Relaxed structures from a DFT study of the Σ99 (7 7 10)[1-10] symmetric tilt grain boundary in bcc Mo

They can include metastable forms and reference structures, such as a clean host or a free molecule. Learned potentials proposed many of the starting structures, and made any amorphous part.

One form of the boundary (Mo112), relaxed in r2SCAN:
112
Lattice="4.4559 0 0 0 15.6749 0 0 0 25.4676" pbc="T T T"
Mo 3.342 11.185 0.146
Mo 1.114 4.713 0.326
Mo 3.342 13.917 0.53
Mo 1.114 7.429 0.896
Mo 3.342 0.895 0.971
Mo 1.114 10.096 1.286
Mo 3.342 3.565 1.426
Mo 1.114 12.826 1.644
Mo 3.342 6.352 2.008
Mo 1.114 15.514 2.126
Mo 1.114 2.44 2.548
Mo 3.342 8.983 2.516
Mo 1.114 5.1 2.822
Mo 3.342 11.704 2.773
Mo 3.342 14.46 3.237
Mo 3.342 1.397 3.744
Mo 1.114 8.037 3.747
Mo 1.114 10.639 3.925
Mo 3.342 4.062 4.038
Mo 1.114 13.33 4.261
Mo 1.114 0.384 4.941
Mo 1.114 5.809 5.133
Mo 1.114 3.045 5.211
Mo 3.342 9.679 5.318
Mo 3.342 12.302 5.29
Mo 3.342 7.084 5.827
Mo 3.342 14.921 6.041
Mo 3.342 1.842 6.551
Mo 3.342 4.464 6.578
Mo 1.114 10.883 6.658
Mo 1.114 13.646 6.736
Mo 1.114 8.221 6.928
Mo 1.114 5.492 7.607
Mo 3.342 11.9 7.831
Mo 1.114 2.801 7.943
Mo 1.114 0.199 8.121
Mo 3.342 9.235 8.124
Mo 3.342 6.622 8.632
Mo 1.114 12.938 9.046
Mo 3.342 3.866 9.095
Mo 1.114 10.277 9.32
Mo 3.342 1.145 9.353
Mo 1.114 7.677 9.742
Mo 3.342 14.189 9.86
Mo 1.114 4.989 10.224
Mo 3.342 11.402 10.443
Mo 1.114 2.259 10.583
Mo 3.342 8.733 10.898
Mo 1.114 15.267 10.973
Mo 3.342 6.079 11.338
Mo 1.114 12.551 11.542
Mo 3.342 3.347 11.722
Mo 1.114 9.816 12.02
Mo 3.342 0.675 12.11
Mo 1.114 7.162 12.492
Mo 3.342 13.696 12.582
Mo 1.114 4.49 12.88
Mo 3.342 10.962 13.06
Mo 1.114 1.758 13.264
Mo 3.342 8.246 13.63
Mo 1.114 14.779 13.705
Mo 3.342 5.579 14.019
Mo 1.114 12.11 14.159
Mo 3.342 2.849 14.378
Mo 1.114 9.323 14.742
Mo 3.342 0.161 14.86
Mo 1.114 6.692 15.249
Mo 3.342 13.235 15.282
Mo 1.114 3.971 15.507
Mo 3.342 10.575 15.556
Mo 1.114 1.215 15.97
Mo 3.342 7.638 16.481
Mo 1.114 14.278 16.478
Mo 3.342 5.036 16.659
Mo 1.114 11.613 16.772
Mo 3.342 2.345 16.995
Mo 3.342 15.291 17.675
Mo 3.342 9.866 17.866
Mo 3.342 12.63 17.945
Mo 1.114 3.373 18.024
Mo 1.114 5.996 18.052
Mo 1.114 8.591 18.561
Mo 1.114 0.754 18.775
Mo 1.114 11.211 19.312
Mo 1.114 13.833 19.284
Mo 3.342 4.792 19.391
Mo 3.342 2.029 19.47
Mo 3.342 7.454 19.661
Mo 3.342 10.183 20.341
Mo 1.114 3.775 20.564
Mo 3.342 12.873 20.677
Mo 1.114 6.44 20.858
Mo 3.342 15.476 20.855
Mo 1.114 9.053 21.366
Mo 3.342 2.737 21.78
Mo 1.114 11.809 21.829
Mo 3.342 5.398 22.054
Mo 1.114 14.53 22.087
Mo 3.342 7.998 22.476
Mo 1.114 1.486 22.594
Mo 3.342 10.686 22.958
Mo 1.114 4.273 23.177
Mo 3.342 13.416 23.317
Mo 1.114 6.942 23.631
Mo 3.342 0.408 23.707
Mo 1.114 9.596 24.072
Mo 3.342 3.124 24.276
Mo 1.114 12.328 24.456
Mo 3.342 5.859 24.754
Mo 1.114 15 24.844
Mo 3.342 8.513 25.226
Mo 1.114 1.979 25.316

One form of the boundary (Mo112), relaxed in r2SCAN:
112
Lattice="4.4559 0 0 0 15.6749 0 0 0 25.485" pbc="T T T"
Mo 3.342 10.005 0.083
Mo 1.114 3.525 0.319
Mo 3.342 12.721 0.545
Mo 1.114 6.25 0.745
Mo 3.342 15.423 1.01
Mo 1.114 8.908 1.213
Mo 3.342 2.42 1.427
Mo 1.114 11.586 1.658
Mo 3.342 5.144 1.846
Mo 1.114 14.338 2.138
Mo 3.342 7.828 2.358
Mo 1.114 1.311 2.599
Mo 3.342 10.453 2.79
Mo 1.114 3.994 2.94
Mo 3.342 13.202 3.166
Mo 1.114 6.749 3.473
Mo 3.342 0.286 3.769
Mo 1.114 9.351 3.994
Mo 3.342 2.895 4.062
Mo 1.114 12.064 4.228
Mo 3.342 5.577 4.443
Mo 1.114 14.857 4.887
Mo 3.342 8.301 5.238
Mo 1.114 1.814 5.399
Mo 3.342 10.987 5.431
Mo 1.114 4.474 5.481
Mo 3.342 13.674 5.623
Mo 1.114 7.036 6.255
Mo 3.342 2.94 6.806
Mo 1.114 9.593 6.823
Mo 1.114 12.206 6.799
Mo 3.342 5.719 6.925
Mo 3.342 0.321 6.962
Mo 1.114 3.93 7.996
Mo 3.342 13.088 7.976
Mo 3.342 10.435 8.122
Mo 1.114 1.244 8.239
Mo 3.342 7.859 8.376
Mo 1.114 14.313 8.809
Mo 3.342 4.96 9.242
Mo 1.114 11.505 9.325
Mo 3.342 2.291 9.473
Mo 1.114 8.798 9.57
Mo 3.342 15.368 9.891
Mo 1.114 6.17 10.104
Mo 3.342 12.633 10.445
Mo 1.114 3.403 10.626
Mo 3.342 9.901 10.809
Mo 1.114 0.76 11.038
Mo 3.342 7.252 11.223
Mo 1.114 13.762 11.498
Mo 3.342 4.543 11.755
Mo 1.114 11.001 11.926
Mo 3.342 1.836 12.176
Mo 1.114 8.331 12.351
Mo 3.342 14.848 12.625
Mo 1.114 5.67 12.825
Mo 3.342 12.15 13.061
Mo 1.114 2.954 13.288
Mo 3.342 9.425 13.488
Mo 1.114 0.251 13.753
Mo 3.342 6.767 13.955
Mo 1.114 13.255 14.17
Mo 3.342 4.088 14.4
Mo 1.114 10.531 14.589
Mo 3.342 1.336 14.881
Mo 1.114 7.846 15.1
Mo 3.342 14.364 15.341
Mo 1.114 5.222 15.533
Mo 3.342 11.681 15.683
Mo 1.114 2.473 15.909
Mo 3.342 8.925 16.216
Mo 1.114 15.389 16.511
Mo 3.342 6.324 16.737
Mo 1.114 12.78 16.805
Mo 3.342 3.611 16.97
Mo 1.114 10.098 17.185
Mo 3.342 0.818 17.629
Mo 1.114 7.374 17.981
Mo 3.342 13.861 18.141
Mo 1.114 4.688 18.174
Mo 3.342 11.201 18.223
Mo 1.114 2.001 18.366
Mo 3.342 8.639 18.998
Mo 3.342 3.469 19.541
Mo 1.114 12.735 19.548
Mo 3.342 6.082 19.565
Mo 1.114 9.956 19.668
Mo 1.114 15.354 19.705
Mo 1.114 2.587 20.719
Mo 3.342 11.745 20.738
Mo 1.114 5.24 20.865
Mo 3.342 14.431 20.981
Mo 1.114 7.816 21.119
Mo 3.342 1.361 21.552
Mo 1.114 10.715 21.985
Mo 3.342 4.17 22.067
Mo 1.114 13.384 22.216
Mo 3.342 6.877 22.312
Mo 1.114 0.307 22.633
Mo 3.342 9.504 22.846
Mo 1.114 3.042 23.187
Mo 3.342 12.272 23.368
Mo 1.114 5.774 23.552
Mo 3.342 14.915 23.781
Mo 1.114 8.423 23.965
Mo 3.342 1.913 24.241
Mo 1.114 11.132 24.497
Mo 3.342 4.673 24.669
Mo 1.114 13.839 24.918
Mo 3.342 7.344 25.094
Mo 1.114 0.827 25.367

One form of the boundary (Mo110), relaxed in r2SCAN:
110
Lattice="4.4559 0 0 0 15.6749 0 0 0 25.0159" pbc="T T T"
Mo 3.342 9.945 0.159
Mo 1.114 3.402 0.301
Mo 3.342 12.69 0.643
Mo 1.114 6.152 0.766
Mo 3.342 15.348 1.051
Mo 1.114 8.847 1.252
Mo 3.342 2.311 1.442
Mo 1.114 11.574 1.752
Mo 3.342 5.03 1.856
Mo 1.114 14.266 2.229
Mo 3.342 7.755 2.366
Mo 1.114 1.207 2.627
Mo 3.342 10.438 2.828
Mo 1.114 3.901 2.936
Mo 3.342 13.186 3.364
Mo 1.114 6.67 3.452
Mo 3.342 0.123 3.845
Mo 1.114 9.298 3.961
Mo 3.342 2.775 4.088
Mo 3.342 5.508 4.443
Mo 1.114 12.021 4.379
Mo 3.342 8.245 5.14
Mo 1.114 14.769 5.078
Mo 1.114 1.761 5.322
Mo 1.114 4.436 5.437
Mo 3.342 10.918 5.403
Mo 3.342 13.57 6.148
Mo 1.114 7.079 6.238
Mo 3.342 0.521 6.697
Mo 3.342 3.134 6.744
Mo 1.114 9.663 6.702
Mo 3.342 5.809 6.91
Mo 1.114 12.322 6.882
Mo 1.114 4.032 7.97
Mo 3.342 10.611 8.018
Mo 1.114 1.376 8.092
Mo 3.342 8.013 8.232
Mo 1.114 14.474 8.321
Mo 3.342 5.013 9.183
Mo 1.114 11.574 9.22
Mo 3.342 2.345 9.335
Mo 1.114 8.889 9.428
Mo 3.342 15.383 9.559
Mo 1.114 6.27 9.955
Mo 3.342 12.791 10.111
Mo 1.114 3.464 10.528
Mo 3.342 10.016 10.629
Mo 1.114 0.79 10.828
Mo 3.342 7.337 11.052
Mo 1.114 13.85 11.218
Mo 3.342 4.585 11.643
Mo 1.114 11.121 11.736
Mo 3.342 1.855 11.994
Mo 1.114 8.421 12.171
Mo 3.342 14.926 12.396
Mo 1.114 5.73 12.667
Mo 3.342 12.273 12.809
Mo 1.114 2.985 13.151
Mo 3.342 9.523 13.274
Mo 1.114 0.327 13.559
Mo 3.342 6.828 13.76
Mo 1.114 13.364 13.95
Mo 3.342 4.101 14.26
Mo 1.114 10.645 14.364
Mo 3.342 1.409 14.737
Mo 1.114 7.92 14.874
Mo 3.342 14.468 15.134
Mo 1.114 5.237 15.336
Mo 3.342 11.774 15.444
Mo 1.114 2.489 15.872
Mo 3.342 9.004 15.96
Mo 1.114 15.552 16.353
Mo 3.342 6.377 16.469
Mo 1.114 12.9 16.596
Mo 3.342 3.654 16.887
Mo 1.114 10.167 16.951
Mo 3.342 0.906 17.586
Mo 1.114 7.43 17.648
Mo 3.342 13.914 17.83
Mo 1.114 4.757 17.911
Mo 3.342 11.239 17.945
Mo 1.114 2.105 18.656
Mo 3.342 8.596 18.746
Mo 3.342 6.012 19.21
Mo 1.114 15.154 19.205
Mo 1.114 12.541 19.252
Mo 3.342 3.353 19.39
Mo 1.114 9.866 19.418
Mo 1.114 5.064 20.526
Mo 3.342 11.643 20.477
Mo 3.342 14.299 20.6
Mo 1.114 7.662 20.739
Mo 3.342 1.201 20.829
Mo 3.342 4.101 21.728
Mo 1.114 10.662 21.691
Mo 1.114 13.329 21.843
Mo 3.342 6.786 21.936
Mo 1.114 0.292 22.067
Mo 3.342 9.405 22.463
Mo 1.114 2.884 22.619
Mo 3.342 12.211 23.036
Mo 1.114 5.659 23.137
Mo 3.342 14.884 23.336
Mo 1.114 8.337 23.56
Mo 3.342 1.825 23.725
Mo 3.342 4.554 24.244
Mo 1.114 11.09 24.151
Mo 1.114 13.82 24.502
Mo 3.342 7.254 24.679
Mo 1.114 0.749 24.904

One form of the boundary (Mo226), relaxed in r2SCAN:
226
Lattice="8.9117 0 0 4.4559 15.6749 0 0 0 25.7133" pbc="T T T"
Mo 6.681 10.757 0.116
Mo 11.143 10.757 0.116
Mo 4.456 4.242 0.372
Mo 8.912 4.23 0.382
Mo 6.681 13.434 0.57
Mo 11.142 13.434 0.57
Mo 4.456 6.921 0.815
Mo 8.912 6.91 0.828
Mo 2.211 0.447 1.027
Mo 6.701 0.447 1.027
Mo 4.456 9.645 1.227
Mo 8.912 9.643 1.229
Mo 2.215 3.157 1.515
Mo 6.696 3.157 1.515
Mo 4.456 12.349 1.714
Mo 8.912 12.343 1.719
Mo 2.219 5.804 1.968
Mo 6.692 5.804 1.968
Mo 4.456 14.999 2.138
Mo 8.912 14.993 2.151
Mo 6.684 8.502 2.321
Mo 11.14 8.502 2.321
Mo 4.456 2.039 2.531
Mo 8.912 2.061 2.637
Mo 6.683 11.27 2.82
Mo 11.141 11.27 2.82
Mo 4.456 4.766 3.095
Mo 8.912 4.723 3.163
Mo 6.686 13.886 3.315
Mo 11.138 13.886 3.315
Mo 4.456 7.369 3.462
Mo 8.912 7.37 3.467
Mo 2.22 0.91 3.657
Mo 6.692 0.91 3.657
Mo 4.456 10.105 3.82
Mo 8.912 10.106 3.819
Mo 2.165 3.683 4.293
Mo 6.747 3.683 4.293
Mo 4.456 12.843 4.522
Mo 8.912 12.847 4.529
Mo 2.233 6.318 4.708
Mo 6.678 6.318 4.708
Mo 4.456 15.513 4.745
Mo 6.684 9.023 4.83
Mo 11.14 9.023 4.83
Mo 8.912 15.528 4.778
Mo 4.456 2.568 4.986
Mo 8.912 2.501 5.438
Mo 6.681 11.667 5.611
Mo 11.143 11.667 5.611
Mo 4.456 5.081 6.092
Mo 8.912 5.092 6.085
Mo 4.456 7.686 6.149
Mo 8.912 7.701 6.145
Mo 6.675 14.259 6.092
Mo 11.148 14.259 6.092
Mo 2.189 1.213 6.18
Mo 6.723 1.213 6.18
Mo 4.456 10.394 6.287
Mo 8.912 10.391 6.287
Mo 4.456 2.089 7.328
Mo 6.684 8.623 7.366
Mo 11.14 8.623 7.366
Mo 8.912 15.122 7.446
Mo 4.456 15.195 7.433
Mo 2.228 5.949 7.521
Mo 6.683 5.949 7.521
Mo 4.456 12.598 7.664
Mo 8.912 12.562 7.67
Mo 2.14 3.342 7.871
Mo 6.772 3.342 7.871
Mo 2.199 0.513 8.618
Mo 6.712 0.513 8.618
Mo 4.456 9.632 8.581
Mo 8.912 9.631 8.581
Mo 4.456 6.945 8.749
Mo 8.912 6.951 8.745
Mo 6.677 13.486 8.862
Mo 11.146 13.486 8.862
Mo 8.912 4.314 9.05
Mo 4.456 4.353 9.116
Mo 6.678 10.871 9.387
Mo 11.145 10.871 9.387
Mo 8.912 1.679 9.601
Mo 4.456 1.627 9.741
Mo 6.683 8.082 9.931
Mo 11.14 8.082 9.931
Mo 4.456 14.601 10.086
Mo 8.912 14.587 10.091
Mo 2.225 5.395 10.266
Mo 6.687 5.395 10.266
Mo 4.456 11.947 10.499
Mo 8.912 11.941 10.497
Mo 2.215 2.751 10.727
Mo 6.697 2.751 10.727
Mo 4.456 9.216 11.057
Mo 8.912 9.213 11.054
Mo 2.219 0.011 11.202
Mo 6.692 0.011 11.202
Mo 4.456 6.494 11.43
Mo 8.912 6.482 11.412
Mo 6.681 13.018 11.636
Mo 11.142 13.018 11.636
Mo 8.912 3.833 11.846
Mo 4.456 3.832 11.855
Mo 6.682 10.354 12.112
Mo 11.142 10.354 12.112
Mo 4.456 1.139 12.345
Mo 8.912 1.153 12.299
Mo 2.228 7.627 12.549
Mo 6.684 7.627 12.549
Mo 4.456 14.113 12.769
Mo 8.912 14.11 12.759
Mo 2.225 4.918 12.973
Mo 6.687 4.918 12.973
Mo 4.456 11.444 13.238
Mo 8.912 11.433 13.229
Mo 2.225 2.241 13.426
Mo 6.686 2.241 13.426
Mo 4.456 8.765 13.684
Mo 8.912 8.754 13.671
Mo 6.667 15.228 13.884
Mo 11.157 15.228 13.884
Mo 4.456 6.032 14.086
Mo 8.912 6.03 14.084
Mo 6.671 12.518 14.372
Mo 11.152 12.518 14.372
Mo 4.456 3.332 14.575
Mo 8.912 3.326 14.57
Mo 6.675 9.871 14.825
Mo 11.148 9.871 14.825
Mo 4.456 0.682 15.008
Mo 8.912 0.676 14.995
Mo 2.228 7.173 15.177
Mo 6.684 7.173 15.177
Mo 8.912 13.636 15.388
Mo 4.456 13.613 15.493
Mo 2.227 4.405 15.677
Mo 6.685 4.405 15.677
Mo 8.912 10.908 15.952
Mo 4.456 10.952 16.02
Mo 2.23 1.789 16.172
Mo 6.682 1.789 16.172
Mo 4.456 8.305 16.324
Mo 8.912 8.306 16.319
Mo 6.675 14.765 16.513
Mo 11.148 14.765 16.513
Mo 4.456 5.569 16.675
Mo 8.912 5.569 16.677
Mo 6.621 11.992 17.15
Mo 11.203 11.992 17.15
Mo 4.456 2.828 17.385
Mo 8.912 2.832 17.378
Mo 4.456 0.147 17.635
Mo 8.912 0.162 17.602
Mo 6.689 9.357 17.565
Mo 11.134 9.357 17.565
Mo 2.228 6.652 17.686
Mo 6.684 6.652 17.686
Mo 8.912 13.107 17.843
Mo 4.456 13.174 18.295
Mo 2.225 4.008 18.468
Mo 6.687 4.008 18.468
Mo 2.219 1.415 18.949
Mo 6.693 1.415 18.949
Mo 4.456 10.582 18.942
Mo 8.912 10.594 18.948
Mo 4.456 7.974 19.002
Mo 8.912 7.989 19.006
Mo 6.644 14.462 19.036
Mo 11.179 14.462 19.036
Mo 4.456 5.284 19.144
Mo 8.912 5.281 19.143
Mo 2.228 7.052 20.223
Mo 6.684 7.052 20.223
Mo 8.912 13.586 20.185
Mo 8.912 0.48 20.289
Mo 4.456 0.553 20.303
Mo 6.684 9.726 20.378
Mo 11.139 9.726 20.378
Mo 4.456 3.113 20.527
Mo 8.912 3.077 20.521
Mo 6.596 12.333 20.727
Mo 11.228 12.333 20.727
Mo 4.456 6.044 21.438
Mo 8.912 6.043 21.437
Mo 6.655 15.162 21.475
Mo 11.168 15.162 21.475
Mo 4.456 8.724 21.602
Mo 8.912 8.73 21.606
Mo 2.221 2.189 21.718
Mo 6.69 2.189 21.718
Mo 4.456 11.361 21.907
Mo 8.912 11.322 21.973
Mo 2.222 4.804 22.243
Mo 6.689 4.804 22.243
Mo 4.456 13.996 22.458
Mo 8.912 14.048 22.598
Mo 2.227 7.593 22.788
Mo 6.685 7.593 22.788
Mo 4.456 1.088 22.947
Mo 8.912 1.074 22.943
Mo 6.681 10.28 23.123
Mo 11.143 10.28 23.123
Mo 4.456 3.734 23.354
Mo 8.912 3.727 23.356
Mo 6.671 12.924 23.583
Mo 11.153 12.924 23.583
Mo 4.456 6.462 23.911
Mo 8.912 6.459 23.914
Mo 6.675 15.664 24.058
Mo 11.148 15.664 24.058
Mo 4.456 9.193 24.268
Mo 8.912 9.181 24.286
Mo 2.225 2.657 24.493
Mo 6.686 2.657 24.493
Mo 4.456 11.842 24.703
Mo 8.912 11.843 24.711
Mo 2.226 5.321 24.969
Mo 6.686 5.321 24.969
Mo 4.456 14.522 25.156
Mo 8.912 14.536 25.202
Mo 6.684 8.048 25.406
Mo 11.14 8.048 25.406
Mo 4.456 1.564 25.616
Mo 8.912 1.562 25.626

The cleaved cell (Mo112), relaxed in r2SCAN:
112
Lattice="4.4559 0 0 0 15.6749 0 0 0 38.4676" pbc="T T F"
Mo 1.115 5.441 7.011
Mo 3.343 11.911 7.183
Mo 1.115 2.82 7.348
Mo 3.343 9.213 7.547
Mo 1.115 0.079 7.745
Mo 3.343 6.51 7.954
Mo 1.115 13.016 8.088
Mo 3.343 3.853 8.289
Mo 1.115 10.312 8.473
Mo 3.343 1.161 8.685
Mo 1.115 7.705 8.893
Mo 3.343 14.194 9.051
Mo 1.115 5.012 9.434
Mo 3.343 11.486 9.573
Mo 1.115 2.34 9.818
Mo 3.343 8.787 10.041
Mo 1.115 15.294 10.211
Mo 3.343 6.102 10.541
Mo 1.115 12.589 10.668
Mo 3.343 3.404 10.965
Mo 1.115 9.87 11.179
Mo 3.343 0.715 11.365
Mo 1.115 7.217 11.686
Mo 3.343 13.729 11.798
Mo 1.115 4.535 12.143
Mo 3.343 10.993 12.25
Mo 1.115 1.794 12.528
Mo 3.343 8.279 12.826
Mo 1.115 14.791 12.943
Mo 3.343 5.616 13.257
Mo 1.115 12.133 13.348
Mo 3.343 2.879 13.638
Mo 1.115 9.356 13.944
Mo 3.343 0.181 14.103
Mo 1.115 6.737 14.481
Mo 3.343 13.253 14.497
Mo 1.115 4.003 14.743
Mo 3.343 10.605 14.74
Mo 1.115 1.242 15.203
Mo 3.343 7.692 15.651
Mo 1.115 14.293 15.689
Mo 3.343 5.082 15.897
Mo 1.115 11.632 15.96
Mo 3.343 2.383 16.23
Mo 3.343 15.309 16.89
Mo 3.343 9.886 17.06
Mo 3.343 12.644 17.149
Mo 1.115 6.024 17.242
Mo 1.115 3.401 17.271
Mo 1.115 8.616 17.755
Mo 1.115 0.766 17.998
Mo 1.115 11.227 18.515
Mo 1.115 13.85 18.502
Mo 3.343 4.765 18.622
Mo 3.343 2.03 18.704
Mo 3.343 7.444 18.83
Mo 3.343 10.196 19.531
Mo 1.115 3.758 19.817
Mo 3.343 12.895 19.882
Mo 1.115 6.434 20.058
Mo 3.343 15.492 20.105
Mo 1.115 9.048 20.549
Mo 3.343 2.725 21.021
Mo 1.115 11.819 21.027
Mo 3.343 5.391 21.277
Mo 1.115 14.541 21.323
Mo 3.343 8.003 21.665
Mo 1.115 1.499 21.868
Mo 3.343 10.703 22.148
Mo 1.115 4.265 22.425
Mo 3.343 13.43 22.533
Mo 1.115 6.927 22.825
Mo 3.343 0.412 22.965
Mo 1.115 9.606 23.251
Mo 3.343 3.126 23.535
Mo 1.115 12.336 23.662
Mo 3.343 5.838 23.942
Mo 1.115 14.999 24.079
Mo 3.343 8.504 24.371
Mo 1.115 1.989 24.571
Mo 3.343 11.197 24.785
Mo 1.115 4.716 25.061
Mo 3.343 13.899 25.221
Mo 1.115 7.403 25.498
Mo 3.343 0.893 25.69
Mo 1.115 10.1 25.908
Mo 3.343 3.594 26.162
Mo 1.115 12.796 26.322
Mo 3.343 6.317 26.632
Mo 1.115 15.494 26.815
Mo 3.343 9.002 27.07
Mo 1.115 2.49 27.288
Mo 3.343 11.682 27.494
Mo 1.115 5.193 27.763
Mo 3.343 14.372 27.945
Mo 1.115 7.902 28.221
Mo 3.343 1.398 28.432
Mo 1.115 10.611 28.634
Mo 3.343 4.097 28.87
Mo 1.115 13.282 29.044
Mo 3.343 6.804 29.381
Mo 1.115 0.31 29.588
Mo 3.343 9.442 29.76
Mo 1.115 2.923 29.975
Mo 3.343 12.127 30.173
Mo 1.115 5.628 30.341
Mo 3.343 14.786 30.527
Mo 1.115 8.344 30.688
Mo 3.343 1.834 30.911
Mo 1.115 11.081 31.106
Mo 3.343 4.545 31.257
Mo 1.115 13.7 31.456

The cleaved cell (Mo112), relaxed in r2SCAN:
112
Lattice="4.4559 0 0 0 15.6749 0 0 0 38.4676" pbc="T T F"
Mo 1.115 8.089 6.786
Mo 1.115 5.458 7.14
Mo 3.343 11.865 7.363
Mo 1.115 2.791 7.562
Mo 3.343 9.204 7.69
Mo 1.115 0.072 7.941
Mo 3.343 6.506 8.064
Mo 1.115 13.032 8.292
Mo 3.343 3.846 8.49
Mo 1.115 10.391 8.607
Mo 3.343 1.147 8.901
Mo 1.115 7.682 9.197
Mo 3.343 14.19 9.248
Mo 1.115 5.013 9.624
Mo 3.343 11.463 9.782
Mo 1.115 2.33 10.024
Mo 3.343 8.771 10.276
Mo 1.115 15.288 10.42
Mo 3.343 6.091 10.764
Mo 1.115 12.586 10.871
Mo 3.343 3.399 11.168
Mo 1.115 9.867 11.413
Mo 3.343 0.7 11.569
Mo 1.115 7.197 11.929
Mo 3.343 13.714 12.003
Mo 1.115 4.519 12.348
Mo 3.343 10.986 12.453
Mo 1.115 1.786 12.735
Mo 3.343 8.272 13.053
Mo 1.115 14.784 13.152
Mo 3.343 5.597 13.464
Mo 1.115 12.129 13.563
Mo 3.343 2.865 13.84
Mo 1.115 9.357 14.163
Mo 3.343 0.173 14.308
Mo 1.115 6.723 14.675
Mo 3.343 13.246 14.704
Mo 1.115 3.992 14.946
Mo 3.343 10.6 14.953
Mo 1.115 1.235 15.411
Mo 3.343 7.675 15.863
Mo 1.115 14.293 15.902
Mo 3.343 5.068 16.097
Mo 1.115 11.629 16.172
Mo 3.343 2.371 16.437
Mo 3.343 15.306 17.099
Mo 3.343 9.879 17.272
Mo 3.343 12.639 17.359
Mo 1.115 3.394 17.476
Mo 1.115 6.014 17.471
Mo 1.115 8.612 17.972
Mo 1.115 0.769 18.212
Mo 1.115 11.233 18.726
Mo 1.115 13.854 18.714
Mo 3.343 4.794 18.826
Mo 3.343 2.04 18.911
Mo 3.343 7.459 19.062
Mo 3.343 10.208 19.745
Mo 1.115 3.778 20.014
Mo 3.343 12.905 20.089
Mo 1.115 6.449 20.284
Mo 3.343 15.499 20.307
Mo 1.115 9.064 20.769
Mo 3.343 2.744 21.228
Mo 1.115 11.828 21.242
Mo 3.343 5.401 21.491
Mo 1.115 14.548 21.533
Mo 3.343 8.016 21.884
Mo 1.115 1.512 22.072
Mo 3.343 10.712 22.359
Mo 1.115 4.282 22.633
Mo 3.343 13.438 22.741
Mo 1.115 6.939 23.034
Mo 3.343 0.423 23.158
Mo 1.115 9.609 23.471
Mo 3.343 3.141 23.741
Mo 1.115 12.331 23.881
Mo 3.343 5.859 24.163
Mo 1.115 15.002 24.286
Mo 3.343 8.514 24.6
Mo 1.115 2 24.763
Mo 3.343 11.207 24.995
Mo 1.115 4.731 25.275
Mo 3.343 13.913 25.415
Mo 1.115 7.424 25.747
Mo 3.343 0.897 25.883
Mo 1.115 10.099 26.148
Mo 3.343 3.598 26.359
Mo 1.115 12.788 26.543
Mo 3.343 6.327 26.868
Mo 1.115 15.499 27.004
Mo 3.343 9.033 27.31
Mo 1.115 2.494 27.488
Mo 3.343 11.71 27.685
Mo 1.115 5.187 27.979
Mo 3.343 14.375 28.13
Mo 1.115 7.887 28.507
Mo 3.343 1.398 28.625
Mo 1.115 10.581 28.892
Mo 3.343 4.096 29.069
Mo 1.115 13.31 29.216
Mo 3.343 6.821 29.496
Mo 1.115 0.3 29.777
Mo 3.343 9.458 29.833
Mo 1.115 2.93 30.162
Mo 3.343 12.157 30.389
Mo 1.115 5.57 30.512
Mo 3.343 14.797 30.712
Mo 3.343 1.831 31.108
Mo 1.115 11.266 31.355
Mo 3.343 4.511 31.455
Mo 1.115 13.716 31.682
